Relaxed structures: I41/amd Mg2NF(001) on R-3m KErS2(10-14)

2 cells of Mg2NF(001) on 1 of KErS2(10-14), with [100] along [1-210]; the film is strained by +3.4% and −4.2% in the plane and +0.7% along its normal. The learned potential PET-MAD placed the film on the substrate, for up to three pairs of terminations. DFT then relaxed up to 6 Å on each side of the interface, with the rest of the substrate held and the rest of the film rigid, and the same atoms of each slab alone.

The interface (7 Er, 16 F, 7 K, 32 Mg, 16 N and 14 S atoms), relaxed in r2SCAN+rVV10:
92
Lattice="3.9795 0 0 0 8.597 0 0 0 51.2" pbc="T T F"
K 0.006 6.032 6.539
S 1.993 8.497 6.535
Er 0 1.643 6.927
S 1.992 3.563 6.893
S 0.001 1.759 9.577
Er 1.989 3.681 9.645
K 1.992 7.913 9.646
S 0 5.531 9.822
S 1.99 3.672 12.427
K 0 1.228 12.613
Er 0 5.527 12.613
S 1.99 7.382 12.799
S 0 5.514 15.339
K 1.99 3.071 15.526
Er 1.99 7.369 15.526
S 0 0.627 15.712
S 1.99 7.356 18.252
Er 0 0.614 18.438
K 0 4.913 18.438
S 1.99 2.469 18.625
S 0.004 0.627 21.151
Er 1.995 2.49 21.36
K 1.996 6.748 21.361
S 0.006 4.314 21.574
K 0.011 0.028 24.099
S 2 2.448 24.185
Er 0.013 4.32 24.379
S 2.002 6.204 24.519
Mg 0.022 6.521 26.607
N 0.018 4.278 26.704
Mg 0.021 2.087 26.795
N 0.02 8.593 26.919
Mg 2.009 4.326 27.212
F 2.01 2.165 27.323
Mg 2.01 8.572 27.3
F 2.01 6.425 27.475
Mg 0.019 4.312 29.044
F 0.02 2.174 29.115
Mg 0.02 8.573 29.073
F 0.02 6.423 29.27
N 2.009 4.285 29.434
N 2.01 0.013 29.485
Mg 2.01 2.148 29.739
Mg 2.01 6.447 29.738
Mg 2.01 0 31.554
Mg 2.01 4.298 31.554
N 2.01 2.149 31.891
N 2.01 6.447 31.891
F 0.02 0 32.049
F 0.02 4.298 32.049
Mg 0.02 2.149 32.309
Mg 0.02 6.448 32.309
Mg 2.01 2.149 34.054
Mg 2.01 6.447 34.054
F 2.009 -0.001 34.313
F 2.009 4.298 34.313
N 0.02 2.149 34.472
N 0.02 6.447 34.472
Mg 0.02 0 34.809
Mg 0.02 4.298 34.809
Mg 0.02 2.149 36.581
Mg 0.02 6.447 36.581
N 0.02 0 36.918
N 0.02 4.298 36.918
F 2.01 2.149 37.076
F 2.01 6.448 37.076
Mg 2.01 0 37.336
Mg 2.01 4.298 37.336
Mg 0.02 0 39.081
Mg 0.02 4.298 39.081
F 0.02 2.149 39.34
F 0.02 6.447 39.34
N 2.009 0 39.499
N 2.009 4.298 39.499
Mg 2.01 2.149 39.836
Mg 2.01 6.447 39.836
Mg 2.008 0 41.605
Mg 2.008 4.298 41.605
N 2.009 2.149 41.929
N 2.009 6.447 41.929
F 0.02 4.296 42.224
F 0.02 8.594 42.224
Mg 0.018 2.149 42.395
Mg 0.018 6.448 42.395
Mg 2.007 2.147 44.236
Mg 2.007 6.446 44.236
N 0.016 2.149 44.498
F 2.007 4.297 44.509
N 0.016 6.447 44.498
F 2.007 8.596 44.509
Mg 0.016 4.297 44.669
Mg 0.016 8.595 44.669

The slab of R-3m KErS2(10-14) alone (7 Er, 7 K and 14 S atoms), relaxed in r2SCAN+rVV10:
28
Lattice="3.9795 0 0 0 8.597 0 0 0 32" pbc="T T F"
K 0.006 6.032 7.008
S 1.993 8.497 7.005
Er 0 1.643 7.397
S 1.992 3.563 7.363
S 0.001 1.759 10.046
Er 1.989 3.681 10.114
K 1.992 7.913 10.116
S 0 5.531 10.292
S 1.99 3.672 12.897
K 0 1.228 13.083
Er 0 5.527 13.083
S 1.99 7.382 13.269
S 0 5.514 15.809
K 1.99 3.071 15.995
Er 1.99 7.369 15.995
S 0 0.627 16.182
S 1.99 7.356 18.722
Er 0 0.614 18.908
K 0 4.913 18.908
S 1.99 2.469 19.094
S 0 0.617 21.662
Er 1.99 2.439 21.835
K 1.99 6.81 21.84
S 0 4.335 21.917
Er 0.001 4.447 24.514
S 1.99 2.56 24.561
K 0.001 0.078 24.949
S 1.99 6.165 24.923

The strained slab of I41/amd Mg2NF(001) alone (16 F, 32 Mg and 16 N atoms), relaxed in r2SCAN+rVV10:
64
Lattice="3.9795 0 0 0 8.597 0 0 0 32" pbc="T T F"
Mg 0.025 2.171 7.038
Mg 0.026 6.469 7.041
N 0.025 0.021 7.179
F 2.014 2.171 7.238
N 0.025 4.319 7.179
F 2.015 6.469 7.241
Mg 2.015 0.021 7.456
Mg 2.015 4.319 7.456
Mg 0.025 0.022 9.294
Mg 0.025 4.32 9.293
F 0.025 2.171 9.416
F 0.025 6.469 9.414
N 2.015 0.022 9.757
N 2.015 4.32 9.757
Mg 2.015 2.171 10.077
Mg 2.015 6.469 10.076
Mg 2.015 0.022 11.862
Mg 2.015 4.32 11.862
N 2.015 2.171 12.198
N 2.015 6.469 12.198
F 0.025 0.022 12.356
F 0.025 4.32 12.356
Mg 0.025 2.171 12.616
Mg 0.025 6.47 12.616
Mg 2.015 2.171 14.362
Mg 2.015 6.469 14.362
F 2.015 0.021 14.621
F 2.015 4.32 14.621
N 0.025 2.171 14.779
N 0.025 6.469 14.779
Mg 0.025 0.022 15.116
Mg 0.025 4.32 15.116
Mg 0.025 2.171 16.889
Mg 0.025 6.469 16.889
N 0.025 0.022 17.225
N 0.025 4.32 17.225
F 2.015 2.171 17.383
F 2.015 6.47 17.383
Mg 2.015 0.022 17.643
Mg 2.015 4.32 17.643
Mg 0.025 0.022 19.389
Mg 0.025 4.32 19.389
F 0.025 2.171 19.648
F 0.025 6.469 19.648
N 2.015 0.022 19.806
N 2.015 4.32 19.806
Mg 2.015 2.171 20.143
Mg 2.015 6.469 20.143
Mg 2.014 0.022 21.913
Mg 2.014 4.32 21.913
N 2.014 2.171 22.237
N 2.014 6.469 22.237
F 0.025 0.019 22.531
F 0.025 4.318 22.531
Mg 0.024 2.171 22.703
Mg 0.024 6.47 22.703
Mg 2.012 2.169 24.543
Mg 2.012 6.468 24.543
F 2.013 0.021 24.817
N 0.022 2.171 24.806
F 2.013 4.319 24.817
N 0.022 6.469 24.806
Mg 0.022 0.02 24.977
Mg 0.022 4.319 24.977
